Relaxed structures from a DFT study of interstitial H in amorphous In-Zn oxide (In:Zn = 5:1)

They can include metastable forms and reference structures, such as a clean host or a free molecule. Learned potentials proposed many of the starting structures, and made any amorphous part.

A periodic cell (HIn60O102Zn12, charge -1), relaxed in HSE06:
175
Lattice="13.2377 0 0 0 13.2377 0 0 0 13.2377" pbc="T T T"
O 0.435 9.525 0.082
In 3.195 12.91 0.079
O 9.486 0.944 0.193
O 12.064 4.221 0.153
In 5.601 8.266 0.305
In 2.727 4.937 0.378
O 11.318 7.284 0.352
O 4.949 11.902 0.378
O 12.459 0.804 0.616
O 6.725 1.749 0.712
In 13.005 6.074 0.657
O 3.643 9.059 0.821
In 7.639 13.163 0.812
O 3.597 1.408 1.014
In 13.217 2.673 1.009
In 8.951 7.103 1.122
In 11.683 9.324 1.104
Zn 0.797 11.3 1.076
O 7.584 4.349 1.212
O 9.163 11.613 1.183
O 4.404 3.917 1.267
In 10.83 13.017 1.303
O 1.771 6.523 1.359
O 1.684 3.671 1.79
In 5.784 5.392 1.762
O 6.223 9.49 1.844
O 12.183 11.353 1.832
O 9.456 8.935 2.115
O 2.515 11.738 2.059
In 4.649 10.959 2.212
O 7.16 6.957 2.303
In 2.854 7.984 2.426
O 6.736 11.985 2.456
In 7.284 2.788 2.573
In 3.517 2.522 2.711
In 8.128 10.469 2.719
O 12.686 5.796 2.77
O 12.384 2.974 2.886
O 9.733 6.234 2.906
O 4.386 6.641 3.015
O 8.061 0.892 3.087
O 12.038 9.002 3.112
In 10.942 4.538 3.178
O 11.13 0.174 3.338
O 9.273 3.305 3.392
O 5.429 1.916 3.547
In 5.863 8.222 3.512
O 6.354 4.502 3.636
In 1.109 4.565 3.564
O 4.141 9.402 3.731
O 1.568 8.724 3.82
O 2.097 1.377 3.882
In 6.363 0.099 4.048
In 7.969 5.778 4.044
In 10.201 8.424 3.998
In 11.843 11.406 3.963
In 2.447 12.546 4.004
In 12.973 1.425 4.148
In 13.178 7.502 4.063
O 4.587 12.15 4.068
In 9.713 1.444 4.21
O 3.211 4.022 4.252
O 9.765 10.632 4.31
O 7.059 9.698 4.606
O 0.256 12.726 4.554
In 4.562 5.6 4.946
O 1.17 6.091 4.905
O 0.551 3.227 5.15
O 6.314 6.936 5.091
O 10.991 4.901 5.235
O 9.023 7.263 5.33
Zn 5.505 10.913 5.343
Zn 5.384 2.626 5.384
O 11.398 2.007 5.494
H 8.369 4.677 5.532
O 11.679 7.916 5.468
In 2.778 9.292 5.465
O 2.23 11.302 5.647
In 2.399 2.661 5.843
O 9.423 0.191 5.88
O 7.148 2.004 5.944
O 6.917 12.288 5.884
O 12.135 10.998 6.046
In 8.929 11.394 6.135
O 3.526 7.147 6.205
In 7.481 8.354 6.216
O 4.044 1.555 6.305
In 12.262 3.806 6.382
O 5.438 4.327 6.393
In 10.55 6.38 6.561
O 4.651 9.873 6.686
In 0.603 12.201 6.715
In 7.788 3.751 6.928
In 1.643 6.173 6.915
O 1.085 8.503 6.865
In 12.307 9.243 7.05
O 8.894 9.575 7.146
O 1.309 1.059 7.198
O 2.586 4.317 7.178
In 10.629 1.204 7.267
O 12.74 5.601 7.327
In 7.608 0.592 7.351
Zn 4.78 7.962 7.452
Zn 3.199 0.761 7.839
O 6.643 7.594 7.929
O 8.998 2.288 8.023
O 9.264 5.19 7.975
O 12.139 0.062 8.097
O 11.151 7.721 8.051
O 11.728 2.882 8.177
In 4.425 4.025 8.222
O 8.911 12.31 8.162
O 1.133 10.98 8.35
Zn 4.556 10.803 8.472
O 6.731 4.098 8.75
In 1.829 8.947 8.783
In 0.133 1.76 8.91
O 3.577 12.465 8.919
In 7.571 6.044 8.985
O 1.319 6.807 9.02
O 3.892 8.884 8.989
In 9.735 9.037 8.985
O 11.475 10.155 9.025
O 3.908 2.213 9.165
In 12.469 6.456 9.197
Zn 10.155 3.719 9.256
O 6.809 0.845 9.362
In 11.187 12.141 9.506
O 4.108 5.545 9.616
O 5.911 11.506 9.763
Zn 4.919 0.43 9.86
O 1.074 3.558 9.875
Zn 7.25 2.645 10.012
O 9.059 7.308 10.036
In 7.884 12.172 10.034
O 1.371 0.654 10.208
In 1.806 11.797 10.196
O 11.406 5.024 10.37
Zn 4.569 7.684 10.4
O 8.556 10.049 10.442
In 2.249 5.649 10.551
O 6.353 6.64 10.579
O 1.205 9.582 10.619
O 12.014 7.777 10.76
O 9.75 12.809 10.788
O 11.908 1.82 10.873
In 2.601 2.332 10.882
O 9.048 3.003 10.921
O 12.747 11.895 10.87
In 7.504 8.287 11.077
In 12.507 9.783 11.271
In 12.836 3.75 11.435
Zn 5.226 5.176 11.412
O 3.026 7.381 11.526
O 3.271 10.979 11.526
O 4.143 0.943 11.641
Zn 10.068 1.346 11.609
O 6.314 3.513 11.645
In 10.561 6.609 11.607
O 5.614 9.072 11.627
In 5.35 11.143 11.737
In 13.224 0.474 11.945
O 3.486 4.066 11.87
O 0.932 5.389 12.175
O 7.366 11.937 12.203
O 1.026 2.355 12.42
In 2.363 9.175 12.355
O 10.902 10.034 12.548
In 8.179 3.905 12.598
O 8.989 5.859 12.636
In 8.946 10.564 12.581
O 1.343 12.373 12.765
In 5.005 2.398 13.012
O 8.058 8.619 13.018
O 5.196 6.289 13.206

A periodic cell (HIn60O102Zn12, charge -1), relaxed in r2SCAN:
175
Lattice="13.2377 0 0 0 13.2377 0 0 0 13.2377" pbc="T T T"
O 11.757 1.005 0.003
O 0.464 9.506 0.095
In 3.16 12.867 0.099
O 12.061 4.215 0.155
O 11.316 7.275 0.308
In 5.705 8.273 0.276
O 9.133 1.09 0.365
In 2.638 4.778 0.4
O 5.035 11.984 0.428
In 12.991 6.06 0.691
O 3.701 9.033 0.778
In 7.399 13.125 0.774
O 6.521 1.739 0.919
O 3.495 1.429 0.991
In 13.009 2.514 1.05
In 8.975 7.115 1.015
In 11.667 9.346 1.035
Zn 0.782 11.269 1.127
O 9.089 11.631 1.092
O 4.369 3.924 1.346
O 7.632 4.328 1.333
In 10.65 13.081 1.323
O 1.804 6.377 1.566
In 5.773 5.406 1.741
O 12.125 11.416 1.726
O 1.548 3.567 1.8
O 6.283 9.535 1.829
O 9.513 8.972 1.985
H 0.389 1.061 2.14
O 2.572 11.681 2.08
O 7.192 6.969 2.248
In 4.717 10.997 2.264
In 2.9 8.018 2.416
O 6.771 12.034 2.539
In 3.542 2.459 2.743
O 11.644 2.744 2.723
In 7.21 2.8 2.695
In 8.164 10.484 2.686
O 12.692 5.819 2.803
O 9.797 6.308 2.802
O 4.432 6.678 3.013
O 12.086 9.089 3.07
O 8.137 0.996 3.223
In 10.907 4.603 3.152
O 11.059 0.107 3.338
In 1.366 4.812 3.431
In 5.921 8.231 3.501
O 5.44 1.901 3.682
O 6.287 4.569 3.7
O 4.185 9.413 3.722
O 1.594 8.823 3.779
In 13.015 1.412 3.896
O 8.975 3.655 3.852
In 8.035 5.735 3.94
In 10.231 8.429 3.888
In 11.859 11.389 3.887
In 2.485 12.477 4.039
O 2.331 1.314 4.067
In 13.214 7.58 4.057
In 6.467 0.111 4.166
In 9.836 1.637 4.174
O 3.297 4.065 4.239
O 9.778 10.623 4.223
O 4.66 12.155 4.172
O 0.266 12.7 4.534
O 7.098 9.707 4.588
O 0.585 3.278 4.792
O 1.264 6.206 4.888
In 4.662 5.624 4.96
O 6.391 6.944 5.097
O 11.005 4.917 5.21
O 9.046 7.251 5.171
O 11.551 2.008 5.404
Zn 5.468 2.726 5.432
O 11.694 8.006 5.436
Zn 5.639 10.913 5.389
In 2.825 9.298 5.461
O 2.219 11.288 5.708
In 2.382 2.677 5.772
O 9.497 0.271 5.899
O 7.236 2.066 6.024
O 7.064 12.276 5.974
O 11.935 11.063 6.067
In 9.226 11.419 6.136
In 12.424 3.852 6.208
O 3.597 7.184 6.221
In 7.574 8.352 6.189
O 5.603 4.42 6.473
In 10.583 6.447 6.465
O 4.149 1.93 6.604
O 4.679 9.905 6.679
In 0.541 12.241 6.681
O 1.098 8.486 6.818
In 1.707 6.207 6.905
In 7.872 3.722 7.041
O 1.382 1.112 7.139
O 2.553 4.306 7.149
In 12.336 9.302 7.075
O 9.046 9.561 7.076
In 10.814 1.252 7.194
O 12.81 5.632 7.229
In 7.79 0.589 7.372
O 8.863 5.49 7.405
Zn 4.841 8.02 7.452
Zn 3.232 0.785 7.859
O 11.92 2.937 8.022
O 11.186 7.686 8.036
O 6.689 7.796 7.978
O 12.247 0.044 8.086
O 9.21 2.312 8.112
In 4.412 3.859 8.169
O 1.001 10.905 8.277
O 9.148 12.305 8.252
Zn 4.57 10.821 8.432
In 1.839 8.91 8.75
In 0.25 1.831 8.861
O 6.828 4.044 8.869
In 7.473 6.071 8.908
O 3.513 12.421 8.869
O 1.357 6.787 9.013
O 3.902 8.915 8.995
In 9.748 8.98 8.962
In 12.497 6.368 9.144
O 11.487 10.119 9.073
O 3.943 2.12 9.281
O 6.913 0.843 9.355
In 11.145 12.153 9.465
Zn 10.517 3.141 9.606
O 4.154 5.379 9.622
O 5.867 11.598 9.741
Zn 4.964 0.388 9.861
O 1.196 3.618 9.931
O 9.041 7.245 9.996
In 7.905 12.201 10.042
Zn 7.33 2.62 10.123
In 1.772 11.769 10.092
O 1.395 0.645 10.193
O 11.426 4.927 10.325
Zn 4.549 7.7 10.409
O 8.53 10.058 10.358
In 2.293 5.58 10.526
O 6.282 6.679 10.522
O 11.933 1.94 10.569
O 1.25 9.592 10.597
O 12.062 7.675 10.734
O 12.796 11.874 10.786
In 2.627 2.257 10.962
In 7.456 8.325 10.968
O 9.802 12.686 10.976
O 9.129 2.801 11.073
In 12.499 9.734 11.157
Zn 5.302 5.128 11.394
In 12.903 3.761 11.474
O 3.012 7.356 11.497
In 10.553 6.521 11.555
O 5.568 9.126 11.592
O 4.187 0.84 11.671
O 6.394 3.472 11.733
O 3.175 11.123 11.661
In 5.295 11.196 11.737
In 13.171 0.45 11.837
Zn 10.101 1.198 11.898
O 3.556 3.948 11.939
O 7.316 11.939 12.145
O 1.003 5.387 12.242
O 0.94 2.3 12.445
In 2.371 9.164 12.359
O 10.897 9.955 12.434
In 8.973 10.607 12.487
O 9.012 5.736 12.629
In 8.275 3.709 12.765
O 8.027 8.614 12.931
In 4.956 2.41 13.022
O 1.188 12.553 13.005
O 5.308 6.282 13.144

A periodic cell (HIn60O102Zn12, charge -1), relaxed in HSE06:
175
Lattice="13.2377 0 0 0 13.2377 0 0 0 13.2377" pbc="T T T"
O 12.086 4.202 0.123
O 0.497 9.523 0.135
In 3.165 12.899 0.114
O 11.367 7.274 0.28
In 5.662 8.271 0.281
O 9.168 0.998 0.422
In 2.618 4.72 0.413
O 4.987 11.943 0.42
In 12.999 6.026 0.694
O 3.67 9.002 0.772
In 7.432 13.105 0.786
O 6.514 1.694 0.936
O 3.526 1.434 1.021
In 13.007 2.502 1.034
In 8.966 7.132 1.037
In 11.726 9.334 1.022
Zn 0.797 11.287 1.126
O 9.109 11.583 1.117
O 7.606 4.311 1.304
In 10.681 13.033 1.329
O 4.373 3.926 1.362
O 1.806 6.336 1.568
In 5.77 5.406 1.741
O 1.534 3.548 1.806
O 6.26 9.516 1.825
O 12.148 11.405 1.787
O 9.49 8.958 2.019
O 2.57 11.696 2.088
H 0.39 1.059 2.154
O 7.188 6.96 2.25
In 4.693 10.976 2.256
In 2.897 7.977 2.401
O 6.772 12.014 2.52
In 7.215 2.792 2.677
O 11.665 2.757 2.691
In 8.157 10.47 2.693
In 3.583 2.464 2.768
O 12.69 5.78 2.786
O 9.79 6.266 2.772
O 4.439 6.673 3.009
O 12.081 9.017 3.032
In 10.899 4.58 3.159
O 11.037 0.117 3.344
O 8.102 0.991 3.255
In 1.354 4.779 3.437
In 5.914 8.225 3.494
O 5.464 1.92 3.725
O 6.303 4.567 3.693
O 4.178 9.401 3.712
O 8.979 3.632 3.817
O 1.605 8.731 3.785
In 12.957 1.429 3.885
In 8.04 5.728 3.912
In 10.239 8.45 3.892
In 11.856 11.435 3.926
In 13.197 7.532 4.023
In 2.473 12.498 4.025
In 6.426 0.095 4.125
O 2.399 1.317 4.075
O 4.649 12.142 4.14
In 9.79 1.615 4.195
O 3.285 4.077 4.238
O 9.783 10.634 4.254
O 7.095 9.706 4.588
O 0.263 12.76 4.55
O 0.575 3.238 4.799
O 1.168 6.138 4.913
In 4.67 5.619 4.957
O 6.389 6.942 5.071
O 9.051 7.247 5.137
O 11.005 4.914 5.205
O 11.495 2.049 5.378
O 11.693 7.987 5.409
In 2.81 9.289 5.44
Zn 5.61 10.904 5.37
Zn 5.514 2.739 5.486
O 2.198 11.27 5.647
In 2.379 2.666 5.76
O 9.499 0.255 5.929
O 12.067 11.024 6.035
O 7.028 12.309 5.955
O 7.276 2.113 6.11
In 9.082 11.418 6.122
In 12.437 3.875 6.199
O 3.565 7.18 6.198
In 7.58 8.321 6.163
In 10.582 6.447 6.445
O 5.547 4.45 6.508
O 4.139 1.968 6.617
O 4.647 9.921 6.671
In 0.576 12.226 6.683
O 1.09 8.496 6.847
In 1.679 6.218 6.901
In 12.325 9.265 7.03
In 7.956 3.72 7.125
O 2.475 4.299 7.141
O 9.009 9.561 7.065
O 1.393 1.093 7.151
In 10.843 1.267 7.171
O 12.769 5.651 7.237
In 7.803 0.594 7.401
O 8.869 5.523 7.387
Zn 4.812 8.036 7.425
Zn 3.236 0.805 7.873
O 6.663 7.78 7.922
O 11.975 2.927 7.989
O 11.165 7.712 8.004
O 12.233 0.042 8.068
In 4.322 3.865 8.143
O 9.276 2.303 8.153
O 9.069 12.267 8.242
O 1.096 10.944 8.295
Zn 4.566 10.829 8.442
In 1.828 8.925 8.768
In 0.271 1.831 8.859
O 6.922 4.083 8.907
In 7.468 6.108 8.888
In 9.734 9.002 8.946
O 3.558 12.453 8.883
O 1.334 6.792 9.013
O 3.887 8.922 8.981
O 11.465 10.149 9.046
In 12.474 6.4 9.132
O 3.947 2.139 9.289
O 6.925 0.847 9.374
In 11.133 12.178 9.443
Zn 10.552 3.125 9.635
O 4.128 5.341 9.633
O 5.882 11.586 9.771
Zn 4.973 0.404 9.876
O 1.223 3.619 9.942
O 9.033 7.262 9.975
Zn 7.342 2.623 10.143
In 1.799 11.789 10.102
In 7.904 12.184 10.066
O 1.409 0.653 10.197
O 11.452 4.957 10.337
Zn 4.559 7.761 10.42
O 8.549 10.042 10.391
In 2.285 5.614 10.527
O 6.27 6.709 10.496
O 11.981 1.97 10.553
O 1.205 9.59 10.602
O 12.011 7.727 10.687
O 12.783 11.901 10.763
O 9.795 12.745 10.916
In 2.64 2.269 10.965
In 7.48 8.302 11.004
O 9.143 2.818 11.129
In 12.459 9.777 11.105
Zn 5.285 5.132 11.371
In 12.937 3.765 11.463
O 3.008 7.391 11.472
In 10.578 6.544 11.556
O 5.603 9.13 11.616
O 3.183 11.086 11.618
O 4.189 0.859 11.69
O 6.391 3.486 11.738
In 5.296 11.187 11.745
In 13.185 0.455 11.828
Zn 10.071 1.192 11.946
O 3.569 3.923 11.976
O 1.026 5.387 12.241
O 7.332 11.915 12.176
In 2.346 9.176 12.349
O 0.949 2.294 12.447
O 10.928 10.002 12.464
In 8.972 10.565 12.525
O 9.018 5.808 12.619
In 8.252 3.84 12.71
O 8.055 8.613 12.944
In 4.974 2.412 13.042
O 1.218 12.547 12.973
O 5.351 6.287 13.142
O 11.771 0.969 13.235
